Relaxed structures: KLuO2

Films of KLuO2 with (11-20) faces were cut to different thicknesses. Each has the bulk's composition, and bare surfaces. Indices refer to the conventional cell of the ordered crystal (P63/mmc). The in-plane lattice was held at the bulk's, and all atoms relaxed.

KLuO2 (P63/mmc), relaxed in HSE06:
{"group": "P6_3/mmc", "cell": {"a": 3.383, "c": 12.407}, "sites": [["K", "2c", "1/3", "2/3", 0.25], ["Lu", "2a", 0, 0, 0], ["O", "4f", "1/3", "2/3", 0.5918]]}

KLuO2 (P63/mmc), relaxed in r2SCAN+D3(BJ)-ATM:
{"group": "P6_3/mmc", "cell": {"a": 3.359, "c": 12.329}, "sites": [["K", "2c", "1/3", "2/3", 0.25], ["Lu", "2a", 0, 0, 0], ["O", "4f", "1/3", "2/3", 0.5925]]}

The (11-20) surface of KLuO2 (P63/mmc), 5.0 Å film, relaxed in HSE06:
24
Lattice="12.4072 0 0 0 5.8595 0 0 0 16.3537" pbc="T T F"
K 9.305 0.215 5.855
K 3.102 5.644 5.855
O 1.106 1.145 6.544
O 5.097 1.145 6.544
O 7.31 4.715 6.544
O 11.301 4.715 6.544
Lu 0 2.93 6.663
Lu 6.204 2.93 6.663
Lu 0 0 8.177
Lu 6.204 0 8.177
O 7.328 1.976 8.177
O 11.283 1.976 8.177
K 3.102 2.106 8.177
K 9.305 3.754 8.177
O 1.125 3.883 8.177
O 5.079 3.883 8.177
Lu 0 2.93 9.69
Lu 6.204 2.93 9.69
O 1.106 1.145 9.81
O 5.097 1.145 9.81
O 7.31 4.715 9.81
O 11.301 4.715 9.81
K 9.305 0.215 10.499
K 3.102 5.644 10.499

The (11-20) surface of KLuO2 (P63/mmc), 5.0 Å film, relaxed in PBEsol:
24
Lattice="12.2915 0 0 0 5.8087 0 0 0 16.3537" pbc="T T F"
K 9.219 0.255 5.886
K 3.073 5.554 5.886
O 1.103 1.123 6.564
O 5.043 1.123 6.564
O 7.249 4.686 6.564
O 11.189 4.686 6.564
Lu 0 2.904 6.672
Lu 6.146 2.904 6.672
Lu 0 0 8.177
Lu 6.146 0 8.177
O 7.27 1.967 8.177
O 11.167 1.967 8.177
K 3.073 2.065 8.177
K 9.219 3.744 8.177
O 1.125 3.841 8.177
O 5.021 3.841 8.177
Lu 0 2.904 9.682
Lu 6.146 2.904 9.682
O 1.103 1.123 9.79
O 5.043 1.123 9.79
O 7.249 4.686 9.79
O 11.189 4.686 9.79
K 9.219 0.255 10.468
K 3.073 5.554 10.468

The (11-20) surface of KLuO2 (P63/mmc), 5.0 Å film, relaxed in r2SCAN:
24
Lattice="12.3784 0 0 0 5.8325 0 0 0 16.3537" pbc="T T F"
K 9.284 0.304 5.939
K 3.095 5.529 5.939
O 1.106 1.132 6.561
O 5.083 1.132 6.561
O 7.295 4.7 6.561
O 11.272 4.7 6.561
Lu 0 2.916 6.667
Lu 6.189 2.916 6.667
Lu 0 0 8.177
Lu 6.189 0 8.177
O 7.324 1.969 8.177
O 11.244 1.969 8.177
K 3.095 2.071 8.177
K 9.284 3.762 8.177
O 1.135 3.864 8.177
O 5.055 3.864 8.177
Lu 0 2.916 9.687
Lu 6.189 2.916 9.687
O 1.106 1.132 9.792
O 5.083 1.132 9.792
O 7.295 4.7 9.792
O 11.272 4.7 9.792
K 9.284 0.304 10.414
K 3.095 5.529 10.414

The (11-20) surface of KLuO2 (P63/mmc), 5.0 Å film, relaxed in r2SCAN+D3(BJ)-ATM:
24
Lattice="12.3294 0 0 0 5.8175 0 0 0 16.3537" pbc="T T F"
K 9.247 0.338 5.97
K 3.082 5.48 5.97
O 1.105 1.126 6.563
O 5.06 1.126 6.563
O 7.27 4.691 6.563
O 11.224 4.691 6.563
Lu 0 2.909 6.666
Lu 6.165 2.909 6.666
Lu 0 0 8.177
Lu 6.165 0 8.177
O 7.302 1.963 8.177
O 11.192 1.963 8.177
K 3.082 2.056 8.177
K 9.247 3.761 8.177
O 1.137 3.854 8.177
O 5.028 3.854 8.177
Lu 0 2.909 9.688
Lu 6.165 2.909 9.688
O 1.105 1.126 9.791
O 5.06 1.126 9.791
O 7.27 4.691 9.791
O 11.224 4.691 9.791
K 9.247 0.338 10.384
K 3.082 5.48 10.384

The (11-20) surface of KLuO2 (P63/mmc), 6.7 Å film, relaxed in HSE06:
32
Lattice="12.4072 0 0 0 5.8595 0 0 0 18.0305" pbc="T T F"
K 9.305 0.179 5.714
K 3.102 5.68 5.714
O 1.132 1.155 6.52
O 5.071 1.155 6.52
O 7.336 4.705 6.52
O 11.275 4.705 6.52
Lu 0 2.93 6.79
Lu 6.204 2.93 6.79
Lu 0 0 7.965
Lu 6.204 0 7.965
O 7.336 1.928 8.191
O 11.274 1.928 8.191
K 3.102 2.078 8.224
K 9.305 3.781 8.224
O 1.133 3.931 8.191
O 5.071 3.931 8.191
K 9.305 0.851 9.807
O 1.133 1.002 9.839
O 5.071 1.002 9.839
O 7.336 4.858 9.839
O 11.274 4.858 9.839
K 3.102 5.008 9.807
Lu 0 2.93 10.065
Lu 6.204 2.93 10.065
Lu 0 0 11.241
Lu 6.204 0 11.241
O 7.336 1.775 11.511
O 11.275 1.775 11.511
O 1.132 4.084 11.511
O 5.071 4.084 11.511
K 3.102 2.751 12.316
K 9.305 3.109 12.316

The (11-20) surface of KLuO2 (P63/mmc), 6.7 Å film, relaxed in PBEsol:
32
Lattice="12.2915 0 0 0 5.8087 0 0 0 18.0305" pbc="T T F"
K 9.219 0.254 5.797
K 3.073 5.555 5.797
O 1.136 1.135 6.556
O 5.01 1.135 6.556
O 7.282 4.673 6.556
O 11.155 4.673 6.556
Lu 0 2.904 6.799
Lu 6.146 2.904 6.799
Lu 0 0 7.981
Lu 6.146 0 7.981
O 7.279 1.919 8.195
O 11.158 1.919 8.195
K 3.073 2.046 8.228
K 9.219 3.763 8.228
O 1.133 3.89 8.195
O 5.013 3.89 8.195
K 9.219 0.858 9.803
O 1.133 0.986 9.836
O 5.013 0.986 9.836
O 7.279 4.823 9.836
O 11.158 4.823 9.836
K 3.073 4.95 9.803
Lu 0 2.904 10.05
Lu 6.146 2.904 10.05
Lu 0 0 11.232
Lu 6.146 0 11.232
O 7.282 1.769 11.474
O 11.155 1.769 11.474
O 1.136 4.04 11.474
O 5.01 4.04 11.474
K 3.073 2.651 12.233
K 9.219 3.158 12.233

The (11-20) surface of KLuO2 (P63/mmc), 6.7 Å film, relaxed in r2SCAN:
32
Lattice="12.3784 0 0 0 5.8325 0 0 0 18.0305" pbc="T T F"
K 9.284 0.307 5.841
K 3.095 5.525 5.841
O 1.14 1.141 6.55
O 5.05 1.141 6.55
O 7.329 4.691 6.55
O 11.239 4.691 6.55
Lu 0 2.916 6.787
Lu 6.189 2.916 6.787
Lu 0 0 7.975
Lu 6.189 0 7.975
O 7.328 1.922 8.185
O 11.239 1.922 8.185
K 3.095 2.053 8.225
K 9.284 3.78 8.225
O 1.139 3.911 8.185
O 5.05 3.911 8.185
K 9.284 0.863 9.805
O 1.139 0.994 9.846
O 5.05 0.994 9.846
O 7.328 4.838 9.846
O 11.239 4.838 9.846
K 3.095 4.969 9.805
Lu 0 2.916 10.055
Lu 6.189 2.916 10.055
Lu 0 0 11.243
Lu 6.189 0 11.243
O 7.329 1.775 11.481
O 11.239 1.775 11.481
O 1.14 4.057 11.481
O 5.05 4.057 11.481
K 3.095 2.609 12.189
K 9.284 3.223 12.189

The (11-20) surface of KLuO2 (P63/mmc), 6.7 Å film, relaxed in r2SCAN+D3(BJ)-ATM:
32
Lattice="12.3294 0 0 0 5.8175 0 0 0 18.0305" pbc="T T F"
K 9.247 0.356 5.894
K 3.082 5.461 5.894
O 1.141 1.134 6.557
O 5.024 1.134 6.557
O 7.305 4.683 6.557
O 11.189 4.683 6.557
Lu 0 2.909 6.782
Lu 6.165 2.909 6.782
Lu 0 0 7.981
Lu 6.165 0 7.981
O 7.306 1.917 8.18
O 11.188 1.917 8.18
K 3.082 2.042 8.227
K 9.247 3.776 8.227
O 1.141 3.9 8.18
O 5.024 3.9 8.18
K 9.247 0.867 9.804
K 3.082 4.951 9.804
O 1.141 0.992 9.851
O 5.024 0.992 9.851
O 7.306 4.826 9.851
O 11.188 4.826 9.851
Lu 0 2.909 10.05
Lu 6.165 2.909 10.05
Lu 0 0 11.248
Lu 6.165 0 11.248
O 7.305 1.774 11.473
O 11.189 1.774 11.473
O 1.141 4.043 11.473
O 5.024 4.043 11.473
K 3.082 2.553 12.137
K 9.247 3.265 12.137

The (11-20) surface of KLuO2 (P63/mmc), 8.4 Å film, relaxed in HSE06:
40
Lattice="12.4072 0 0 0 5.8595 0 0 0 19.7073" pbc="T T F"
K 9.305 0.204 5.738
K 3.102 5.656 5.738
O 1.128 1.149 6.53
O 5.076 1.149 6.53
O 7.332 4.711 6.53
O 11.279 4.711 6.53
Lu 0 2.93 6.712
Lu 6.204 2.93 6.712
Lu 0 0 8.079
Lu 6.204 0 8.079
K 3.102 2.033 8.133
K 9.305 3.826 8.133
O 7.346 1.96 8.159
O 11.265 1.96 8.159
O 1.143 3.9 8.159
O 5.061 3.9 8.159
K 9.305 0.89 9.854
O 1.1 0.986 9.854
O 5.103 0.986 9.854
Lu 0 2.93 9.854
Lu 6.204 2.93 9.854
O 7.304 4.873 9.854
O 11.307 4.873 9.854
K 3.102 4.969 9.854
O 7.346 1.96 11.548
O 11.265 1.96 11.548
O 1.143 3.9 11.548
O 5.061 3.9 11.548
Lu 0 0 11.629
Lu 6.204 0 11.629
K 3.102 2.033 11.574
K 9.305 3.826 11.574
Lu 0 2.93 12.995
Lu 6.204 2.93 12.995
O 1.128 1.149 13.178
O 5.076 1.149 13.178
O 7.332 4.711 13.178
O 11.279 4.711 13.178
K 9.305 0.204 13.969
K 3.102 5.656 13.969

The (11-20) surface of KLuO2 (P63/mmc), 8.4 Å film, relaxed in PBEsol:
40
Lattice="12.2915 0 0 0 5.8087 0 0 0 19.7073" pbc="T T F"
K 9.219 0.262 5.809
K 3.073 5.547 5.809
O 1.126 1.129 6.568
O 5.019 1.129 6.568
O 7.272 4.68 6.568
O 11.165 4.68 6.568
Lu 0 2.904 6.734
Lu 6.146 2.904 6.734
Lu 0 0 8.093
Lu 6.146 0 8.093
O 7.289 1.947 8.173
O 11.148 1.947 8.173
K 3.073 2.003 8.15
K 9.219 3.806 8.15
O 1.143 3.862 8.173
O 5.003 3.862 8.173
K 9.219 0.892 9.854
O 1.101 0.974 9.854
O 5.045 0.974 9.854
Lu 0 2.904 9.854
Lu 6.146 2.904 9.854
O 7.247 4.834 9.854
O 11.19 4.834 9.854
K 3.073 4.916 9.854
O 7.289 1.947 11.534
O 11.148 1.947 11.534
O 1.143 3.862 11.534
O 5.003 3.862 11.534
Lu 0 0 11.614
Lu 6.146 0 11.614
K 3.073 2.003 11.557
K 9.219 3.806 11.557
Lu 0 2.904 12.974
Lu 6.146 2.904 12.974
O 1.126 1.129 13.139
O 5.019 1.129 13.139
O 7.272 4.68 13.139
O 11.165 4.68 13.139
K 9.219 0.262 13.898
K 3.073 5.547 13.898

The (11-20) surface of KLuO2 (P63/mmc), 8.4 Å film, relaxed in r2SCAN:
40
Lattice="12.3784 0 0 0 5.8325 0 0 0 19.7073" pbc="T T F"
K 9.284 0.304 5.842
K 3.095 5.528 5.842
O 1.13 1.136 6.558
O 5.06 1.136 6.558
O 7.319 4.696 6.558
O 11.249 4.696 6.558
Lu 0 2.916 6.721
Lu 6.189 2.916 6.721
Lu 0 0 8.086
Lu 6.189 0 8.086
K 3.095 2.009 8.149
K 9.284 3.824 8.149
O 7.338 1.953 8.164
O 11.229 1.953 8.164
O 1.149 3.88 8.164
O 5.04 3.88 8.164
K 9.284 0.898 9.854
O 1.102 0.982 9.854
O 5.087 0.982 9.854
Lu 0 2.916 9.854
Lu 6.189 2.916 9.854
K 3.095 4.934 9.854
O 7.291 4.851 9.854
O 11.277 4.851 9.854
O 7.338 1.953 11.543
O 11.229 1.953 11.543
O 1.149 3.88 11.543
O 5.04 3.88 11.543
Lu 0 0 11.621
Lu 6.189 0 11.621
K 3.095 2.009 11.558
K 9.284 3.824 11.558
Lu 0 2.916 12.987
Lu 6.189 2.916 12.987
O 1.13 1.136 13.149
O 5.06 1.136 13.149
O 7.319 4.696 13.149
O 11.249 4.696 13.149
K 9.284 0.304 13.866
K 3.095 5.528 13.866

The (11-20) surface of KLuO2 (P63/mmc), 8.4 Å film, relaxed in r2SCAN+D3(BJ)-ATM:
40
Lattice="12.3294 0 0 0 5.8175 0 0 0 19.7073" pbc="T T F"
K 9.247 0.347 5.89
K 3.082 5.47 5.89
O 1.129 1.13 6.564
O 5.035 1.13 6.564
O 7.294 4.687 6.564
O 11.2 4.687 6.564
Lu 0 2.909 6.721
Lu 6.165 2.909 6.721
Lu 0 0 8.089
Lu 6.165 0 8.089
O 7.315 1.947 8.165
O 11.179 1.947 8.165
K 3.082 1.999 8.158
K 9.247 3.819 8.158
O 1.151 3.87 8.165
O 5.014 3.87 8.165
K 9.247 0.899 9.854
O 1.101 0.979 9.854
O 5.063 0.979 9.854
Lu 0 2.909 9.854
Lu 6.165 2.909 9.854
O 7.266 4.838 9.854
O 11.228 4.838 9.854
K 3.082 4.919 9.854
O 7.315 1.947 11.542
O 11.179 1.947 11.542
K 3.082 1.999 11.549
K 9.247 3.819 11.549
O 1.151 3.87 11.542
O 5.014 3.87 11.542
Lu 0 0 11.618
Lu 6.165 0 11.618
Lu 0 2.909 12.986
Lu 6.165 2.909 12.986
O 1.129 1.13 13.143
O 5.035 1.13 13.143
O 7.294 4.687 13.143
O 11.2 4.687 13.143
K 9.247 0.347 13.817
K 3.082 5.47 13.817
